Relaxed structures from a DFT study of SiH3N(C(CH3)(NCH3))(CH3) adsorbed on Co/Si-terminated CoSi(100)

They can include metastable forms and reference structures, such as a clean host or a free molecule. Learned potentials proposed many of the starting structures, and made any amorphous part.

A slab (C4Co48H12N2Si49), relaxed in rev-vdW-DF2 with the first 48 atoms held:
115
Lattice="12.4992 0 0 -3.1248 9.3744 0 0 0 25" pbc="T T F"
Co 0 2.219 6
Co 6.25 2.219 6
Co 3.125 5.344 6
Co 9.374 5.344 6
Co 0 8.469 6
Co 6.25 8.469 6
Si 0.983 0 6.055
Si 7.232 0 6.055
Si 4.107 3.125 6.055
Si 10.357 3.125 6.055
Si 0.983 6.25 6.055
Si 7.232 6.25 6.055
Si 4.687 0.58 6.874
Si 10.937 0.58 6.874
Co 2.468 1.562 6.929
Co 8.718 1.562 6.929
Si 1.562 3.704 6.874
Si 7.812 3.704 6.874
Co -0.657 4.687 6.929
Co 5.593 4.687 6.929
Si -1.562 6.829 6.874
Si 4.687 6.829 6.874
Co 2.468 7.812 6.929
Co 8.718 7.812 6.929
Co 4.687 2.468 8.21
Co 10.937 2.468 8.21
Co 1.562 5.593 8.21
Co 7.812 5.593 8.21
Co -1.562 8.718 8.21
Co 4.687 8.718 8.21
Si 0.58 1.562 8.264
Si 6.829 1.562 8.264
Si 3.704 4.687 8.264
Si 9.954 4.687 8.264
Si 0.58 7.812 8.264
Si 6.829 7.812 8.264
Co 5.344 0 9.139
Co 11.594 0 9.139
Si 3.125 0.983 9.084
Si 9.374 0.983 9.084
Co 2.219 3.125 9.139
Co 8.469 3.125 9.139
Si 0 4.107 9.084
Si 6.25 4.107 9.084
Co -0.906 6.25 9.139
Co 5.344 6.25 9.139
Si 3.125 7.232 9.084
Si 9.374 7.232 9.084
Co 0.018 2.21 10.422
Co 6.262 2.232 10.424
Co 3.138 5.339 10.424
Co 9.385 5.337 10.421
Co 0.01 8.467 10.425
Co 6.264 8.476 10.431
Si 7.233 0.009 10.489
Si 4.112 3.129 10.498
Si 10.36 3.124 10.488
Si 0.982 6.245 10.491
Si 7.23 6.243 10.492
Si -2.14 9.372 10.496
Si 4.695 0.576 11.3
Si 10.956 0.561 11.296
Co 2.493 1.54 11.314
Co 8.714 1.564 11.349
Si 1.568 3.692 11.303
Si 7.824 3.69 11.31
Co -0.634 4.66 11.303
Co 5.596 4.686 11.348
Si -1.557 6.818 11.299
Si 4.699 6.822 11.32
Co 2.474 7.791 11.292
Co 8.734 7.769 11.309
Co 4.753 2.491 12.619
Co 10.995 2.471 12.588
Co 1.612 5.615 12.615
Co 7.834 5.556 12.609
Co -1.527 8.729 12.613
Co 4.717 8.74 12.601
Si 3.728 4.668 12.841
Si 9.981 4.681 12.807
Si 6.85 7.755 12.81
Si 0.609 1.535 12.853
Si 6.874 1.555 12.887
Si 0.604 7.799 12.855
Si 9.483 0.878 13.448
Co 2.212 3.071 13.412
Co -0.921 6.191 13.402
Si 3.183 7.211 13.427
Co 2.21 9.331 13.406
Co 8.453 9.3 13.403
Si 3.219 0.941 13.464
Si 0.096 4.069 13.47
Co 5.342 6.175 13.528
Si 9.456 7.17 13.476
Co 8.563 3.026 13.552
Si 6.289 4.057 13.558
H 9.525 2.999 14.733
N 5.54 6.221 15.466
H 4.962 8.241 15.466
H 5.592 1.913 15.61
Si 8.024 3.514 15.611
N 6.146 3.953 15.566
H 4.242 3.048 15.848
C 5.296 2.853 16.098
H 8.554 4.774 16.229
C 5.873 5.207 16.201
C 5.364 7.503 16.167
H 6.338 7.87 16.533
H 7.994 2.489 16.713
H 4.674 7.403 17.02
H 5.424 2.748 17.185
C 6.04 5.273 17.692
H 6.667 6.13 17.973
H 6.512 4.364 18.081
H 5.067 5.401 18.194

A slab (C4Co48H12N2Si49), relaxed in rev-vdW-DF2 with the first 48 atoms held:
115
Lattice="12.4992 0 0 -3.1248 9.3744 0 0 0 25" pbc="T T F"
Co 0 2.219 6
Co 6.25 2.219 6
Co 3.125 5.344 6
Co 9.374 5.344 6
Co 0 8.469 6
Co 6.25 8.469 6
Si 0.983 0 6.055
Si 7.232 0 6.055
Si 4.107 3.125 6.055
Si 10.357 3.125 6.055
Si 0.983 6.25 6.055
Si 7.232 6.25 6.055
Si 4.687 0.58 6.874
Si 10.937 0.58 6.874
Co 2.468 1.562 6.929
Co 8.718 1.562 6.929
Si 1.562 3.704 6.874
Si 7.812 3.704 6.874
Co -0.657 4.687 6.929
Co 5.593 4.687 6.929
Si -1.562 6.829 6.874
Si 4.687 6.829 6.874
Co 2.468 7.812 6.929
Co 8.718 7.812 6.929
Co 4.687 2.468 8.21
Co 10.937 2.468 8.21
Co 1.562 5.593 8.21
Co 7.812 5.593 8.21
Co -1.562 8.718 8.21
Co 4.687 8.718 8.21
Si 0.58 1.562 8.264
Si 6.829 1.562 8.264
Si 3.704 4.687 8.264
Si 9.954 4.687 8.264
Si 0.58 7.812 8.264
Si 6.829 7.812 8.264
Co 5.344 0 9.139
Co 11.594 0 9.139
Si 3.125 0.983 9.084
Si 9.374 0.983 9.084
Co 2.219 3.125 9.139
Co 8.469 3.125 9.139
Si 0 4.107 9.084
Si 6.25 4.107 9.084
Co -0.906 6.25 9.139
Co 5.344 6.25 9.139
Si 3.125 7.232 9.084
Si 9.374 7.232 9.084
Co 0.017 2.236 10.432
Co 6.271 2.216 10.42
Co 3.131 5.332 10.424
Co 9.386 5.34 10.424
Co 0.015 8.479 10.421
Co 6.259 8.463 10.426
Si 0.985 0.01 10.483
Si 4.112 3.124 10.482
Si 10.362 3.138 10.506
Si 0.978 6.24 10.499
Si 7.23 6.243 10.493
Si 4.11 9.371 10.494
Si 4.71 0.562 11.293
Si 10.941 0.577 11.3
Co 8.741 1.539 11.309
Co 2.475 1.559 11.347
Si 1.585 3.689 11.323
Si 7.824 3.694 11.304
Co 5.615 4.656 11.308
Si -1.562 6.828 11.297
Si 4.688 6.809 11.303
Co 2.486 7.77 11.301
Co 8.719 7.794 11.292
Co -0.668 4.698 11.384
Co 4.746 2.472 12.581
Co 10.998 2.493 12.623
Co 1.579 5.568 12.619
Co 7.861 5.611 12.62
Co -1.533 8.716 12.587
Co 4.722 8.725 12.61
Si 0.614 1.527 12.839
Si 3.719 4.645 12.819
Si 0.624 7.78 12.814
Si 6.842 7.791 12.842
Si 6.865 1.538 12.854
Si 9.99 4.679 12.899
Si 3.241 0.888 13.448
Co 8.465 3.073 13.407
Co 5.321 6.179 13.409
Si 9.41 7.21 13.438
Co 2.218 9.305 13.395
Co 8.452 9.323 13.416
Si 9.462 0.94 13.461
Co 2.267 3.003 13.537
Si 6.345 4.061 13.469
Si 3.203 7.168 13.477
Si 0.104 3.996 13.557
Co -0.9 6.239 13.561
H -0.92 7.17 14.756
H 4.327 2.73 15.462
N 2.288 3.242 15.46
H 10.491 3.168 15.605
N 0.007 3.802 15.565
Si -0.481 5.66 15.631
H 11.679 1.86 15.823
C 11.442 2.903 16.087
C 3.575 3.101 16.163
C 1.269 3.562 16.195
H 0.739 6.208 16.313
H 3.908 4.081 16.543
H -1.554 5.603 16.683
H 3.49 2.399 17.007
H 11.337 3.012 17.177
C 1.339 3.739 17.685
H 2.169 4.407 17.959
H 0.412 4.17 18.079
H 1.518 2.775 18.189

A slab (C4Co48H12N2Si49), relaxed in rev-vdW-DF2 with the first 48 atoms held:
115
Lattice="12.4992 0 0 -3.1248 9.3744 0 0 0 25" pbc="T T F"
Co 0 2.219 6
Co 6.25 2.219 6
Co 3.125 5.344 6
Co 9.374 5.344 6
Co 0 8.469 6
Co 6.25 8.469 6
Si 0.983 0 6.055
Si 7.232 0 6.055
Si 4.107 3.125 6.055
Si 10.357 3.125 6.055
Si 0.983 6.25 6.055
Si 7.232 6.25 6.055
Si 4.687 0.58 6.874
Si 10.937 0.58 6.874
Co 2.468 1.562 6.929
Co 8.718 1.562 6.929
Si 1.562 3.704 6.874
Si 7.812 3.704 6.874
Co -0.657 4.687 6.929
Co 5.593 4.687 6.929
Si -1.562 6.829 6.874
Si 4.687 6.829 6.874
Co 2.468 7.812 6.929
Co 8.718 7.812 6.929
Co 4.687 2.468 8.21
Co 10.937 2.468 8.21
Co 1.562 5.593 8.21
Co 7.812 5.593 8.21
Co -1.562 8.718 8.21
Co 4.687 8.718 8.21
Si 0.58 1.562 8.264
Si 6.829 1.562 8.264
Si 3.704 4.687 8.264
Si 9.954 4.687 8.264
Si 0.58 7.812 8.264
Si 6.829 7.812 8.264
Co 5.344 0 9.139
Co 11.594 0 9.139
Si 3.125 0.983 9.084
Si 9.374 0.983 9.084
Co 2.219 3.125 9.139
Co 8.469 3.125 9.139
Si 0 4.107 9.084
Si 6.25 4.107 9.084
Co -0.906 6.25 9.139
Co 5.344 6.25 9.139
Si 3.125 7.232 9.084
Si 9.374 7.232 9.084
Co 0.016 2.228 10.431
Co 6.27 2.217 10.419
Co 3.134 5.333 10.423
Co 9.384 5.339 10.418
Co 0.013 8.48 10.425
Co 6.258 8.465 10.426
Si 0.986 0.007 10.487
Si 4.113 3.126 10.483
Si 10.363 3.125 10.501
Si 0.979 6.245 10.494
Si 7.231 6.245 10.494
Si 4.108 9.373 10.496
Si 4.71 0.562 11.296
Si 10.941 0.578 11.303
Co 8.743 1.54 11.312
Co 2.474 1.558 11.349
Si 1.585 3.684 11.323
Si 7.819 3.696 11.302
Co 5.62 4.659 11.309
Si -1.553 6.822 11.305
Si 4.685 6.812 11.303
Co 2.475 7.771 11.308
Co 8.72 7.797 11.29
Co -0.657 4.679 11.352
Co 4.747 2.473 12.581
Co 11.008 2.493 12.634
Co 1.573 5.568 12.603
Co 7.877 5.624 12.627
Co -1.533 8.717 12.599
Co 4.722 8.731 12.608
Si 3.719 4.649 12.821
Si 9.991 4.656 12.825
Si 6.84 7.801 12.839
Si 0.62 1.528 12.854
Si 6.867 1.543 12.859
Si 0.603 7.782 12.866
Si 3.243 0.888 13.448
Co 8.464 3.08 13.405
Co 5.321 6.185 13.408
Si 9.417 7.226 13.429
Co 2.218 9.308 13.398
Co 8.449 9.332 13.418
Si 9.464 0.95 13.472
Co 2.275 3.003 13.543
Si 6.35 4.069 13.47
Co -0.884 6.165 13.537
Si 3.206 7.175 13.473
Si 0.12 3.994 13.563
H -1.755 6.113 14.76
H 4.331 2.585 15.462
N 2.326 3.223 15.471
Si -0.012 5.925 15.532
N 0.112 3.994 15.588
H 10.519 3.719 15.662
H 1.408 6.295 15.867
H 11.467 2.258 16.023
C 3.605 2.995 16.167
C -1.087 3.345 16.183
C 1.339 3.619 16.214
H 4 3.95 16.553
H -0.738 6.171 16.834
H 3.48 2.293 17.006
H -1.177 3.572 17.255
C 1.438 3.798 17.703
H 2.346 4.357 17.967
H 0.575 4.347 18.095
H 1.493 2.824 18.215

A slab (C4Co48H12N2Si49), relaxed in rev-vdW-DF2 with the first 48 atoms held:
115
Lattice="12.4992 0 0 -3.1248 9.3744 0 0 0 25" pbc="T T F"
Co 0 2.219 6
Co 6.25 2.219 6
Co 3.125 5.344 6
Co 9.374 5.344 6
Co 0 8.469 6
Co 6.25 8.469 6
Si 0.983 0 6.055
Si 7.232 0 6.055
Si 4.107 3.125 6.055
Si 10.357 3.125 6.055
Si 0.983 6.25 6.055
Si 7.232 6.25 6.055
Si 4.687 0.58 6.874
Si 10.937 0.58 6.874
Co 2.468 1.562 6.929
Co 8.718 1.562 6.929
Si 1.562 3.704 6.874
Si 7.812 3.704 6.874
Co -0.657 4.687 6.929
Co 5.593 4.687 6.929
Si -1.562 6.829 6.874
Si 4.687 6.829 6.874
Co 2.468 7.812 6.929
Co 8.718 7.812 6.929
Co 4.687 2.468 8.21
Co 10.937 2.468 8.21
Co 1.562 5.593 8.21
Co 7.812 5.593 8.21
Co -1.562 8.718 8.21
Co 4.687 8.718 8.21
Si 0.58 1.562 8.264
Si 6.829 1.562 8.264
Si 3.704 4.687 8.264
Si 9.954 4.687 8.264
Si 0.58 7.812 8.264
Si 6.829 7.812 8.264
Co 5.344 0 9.139
Co 11.594 0 9.139
Si 3.125 0.983 9.084
Si 9.374 0.983 9.084
Co 2.219 3.125 9.139
Co 8.469 3.125 9.139
Si 0 4.107 9.084
Si 6.25 4.107 9.084
Co -0.906 6.25 9.139
Co 5.344 6.25 9.139
Si 3.125 7.232 9.084
Si 9.374 7.232 9.084
Co 0.007 2.215 10.42
Co 6.258 2.209 10.424
Co 3.14 5.349 10.421
Co 9.384 5.34 10.427
Co 0.011 8.473 10.423
Co 6.263 8.468 10.429
Si 0.985 0.005 10.504
Si 7.235 0.003 10.49
Si 4.103 3.122 10.484
Si 10.355 3.119 10.5
Si 0.991 6.242 10.476
Si 7.234 6.254 10.494
Si 4.694 0.559 11.325
Si 10.943 0.574 11.309
Co 8.739 1.534 11.319
Co 2.455 1.566 11.349
Si 1.575 3.688 11.311
Si 7.813 3.691 11.296
Co -0.647 4.666 11.295
Co 5.598 4.657 11.296
Si -1.564 6.826 11.301
Si 4.697 6.819 11.303
Co 2.487 7.798 11.332
Co 8.745 7.792 11.317
Co 4.691 2.454 12.584
Co 11.004 2.499 12.638
Co 1.601 5.575 12.593
Co 7.853 5.613 12.606
Co 4.723 8.732 12.61
Co -1.49 8.752 12.644
Si 0.608 7.751 12.726
Si 3.73 4.66 12.848
Si 9.97 4.681 12.849
Si 0.616 1.535 12.864
Si 6.829 1.522 12.851
Si 6.857 7.796 12.853
Co 8.442 3.069 13.403
Si 0.05 4.095 13.446
Si 6.332 4.06 13.429
Co -0.915 6.207 13.414
Co 5.336 6.187 13.4
Co 8.456 9.328 13.414
Si 9.467 0.95 13.481
Si 3.228 7.159 13.493
Si 9.472 7.2 13.478
Co 2.217 9.253 13.515
Si 3.189 0.9 13.577
Co 2.287 3.007 13.587
H 1.462 3.315 14.816
N 4.136 0.206 15.137
H -0.267 7.915 15.313
Si 3.173 2.948 15.63
C 5.106 0.964 15.788
N 4.878 2.27 15.942
C 0.47 8.455 15.928
H 6.885 2.927 16.198
H 3.4 4.305 16.232
H 1.258 7.746 16.22
H 7.196 0.768 16.259
H 3.185 8.614 16.261
C 6.237 0.3 16.523
H 5.627 4.153 16.476
C 5.882 3.097 16.618
H 2.453 2.136 16.674
H -0.039 8.849 16.822
H 6.101 0.407 17.614
H 5.902 2.882 17.7

A slab (C4Co48H12N2Si49), relaxed in rev-vdW-DF2 with the first 48 atoms held:
115
Lattice="12.4992 0 0 -3.1248 9.3744 0 0 0 25" pbc="T T F"
Co 0 2.219 6
Co 6.25 2.219 6
Co 3.125 5.344 6
Co 9.374 5.344 6
Co 0 8.469 6
Co 6.25 8.469 6
Si 0.983 0 6.055
Si 7.232 0 6.055
Si 4.107 3.125 6.055
Si 10.357 3.125 6.055
Si 0.983 6.25 6.055
Si 7.232 6.25 6.055
Si 4.687 0.58 6.874
Si 10.937 0.58 6.874
Co 2.468 1.562 6.929
Co 8.718 1.562 6.929
Si 1.562 3.704 6.874
Si 7.812 3.704 6.874
Co -0.657 4.687 6.929
Co 5.593 4.687 6.929
Si -1.562 6.829 6.874
Si 4.687 6.829 6.874
Co 2.468 7.812 6.929
Co 8.718 7.812 6.929
Co 4.687 2.468 8.21
Co 10.937 2.468 8.21
Co 1.562 5.593 8.21
Co 7.812 5.593 8.21
Co -1.562 8.718 8.21
Co 4.687 8.718 8.21
Si 0.58 1.562 8.264
Si 6.829 1.562 8.264
Si 3.704 4.687 8.264
Si 9.954 4.687 8.264
Si 0.58 7.812 8.264
Si 6.829 7.812 8.264
Co 5.344 0 9.139
Co 11.594 0 9.139
Si 3.125 0.983 9.084
Si 9.374 0.983 9.084
Co 2.219 3.125 9.139
Co 8.469 3.125 9.139
Si 0 4.107 9.084
Si 6.25 4.107 9.084
Co -0.906 6.25 9.139
Co 5.344 6.25 9.139
Si 3.125 7.232 9.084
Si 9.374 7.232 9.084
Co 0.011 2.212 10.427
Co 6.258 2.215 10.422
Co 9.382 5.343 10.422
Co 3.139 5.351 10.43
Co 0.012 8.476 10.423
Co 6.268 8.463 10.419
Si 7.235 0.002 10.488
Si 4.104 3.115 10.502
Si 10.354 3.124 10.489
Si 7.233 6.248 10.497
Si 0.985 6.258 10.494
Si -2.137 9.373 10.499
Si 4.701 0.569 11.313
Si 10.938 0.568 11.303
Co 8.733 1.534 11.305
Si 1.571 3.707 11.291
Si 7.817 3.695 11.298
Co 5.608 4.646 11.314
Co -0.651 4.672 11.291
Si -1.562 6.827 11.298
Si 4.71 6.809 11.294
Co 2.471 7.817 11.345
Co 8.739 7.789 11.31
Co 2.49 1.526 11.353
Co 4.709 2.439 12.622
Co 10.974 2.495 12.607
Co 1.61 5.632 12.614
Co 7.852 5.607 12.615
Co -1.49 8.737 12.619
Co 4.755 8.717 12.584
Si 0.593 1.541 12.788
Si 6.859 1.544 12.835
Si 0.616 7.813 12.846
Si 3.742 4.648 12.864
Si 9.98 4.678 12.859
Si 6.87 7.794 12.856
Co 2.192 3.093 13.375
Co 8.455 3.07 13.397
Si 0.072 4.088 13.414
Co -0.918 6.208 13.4
Co 5.35 6.183 13.399
Si 3.251 7.15 13.445
Co 8.466 9.33 13.415
Si 9.47 0.948 13.475
Si 6.338 4.041 13.472
Si 9.469 7.204 13.463
Co 2.311 9.269 13.549
Si 3.259 0.928 13.644
H 6.198 0.531 14.678
H 2.418 2.985 15.342
N 2.675 0.899 15.467
Si 1.929 8.783 15.686
H 0.898 2.085 15.756
C 1.99 2.112 15.9
H -0.891 6.385 15.884
N 0.221 8.185 16.086
C -0.724 9.12 16.11
H -2.857 9.184 16.133
H 0.845 6.2 16.231
H 2.697 7.649 16.308
C -0.043 6.798 16.465
H 5.122 0.517 16.699
C -2.028 8.938 16.819
H 2.214 2.325 16.96
H -2.166 7.916 17.185
H -0.258 6.703 17.542
H 1.034 0.252 17.678
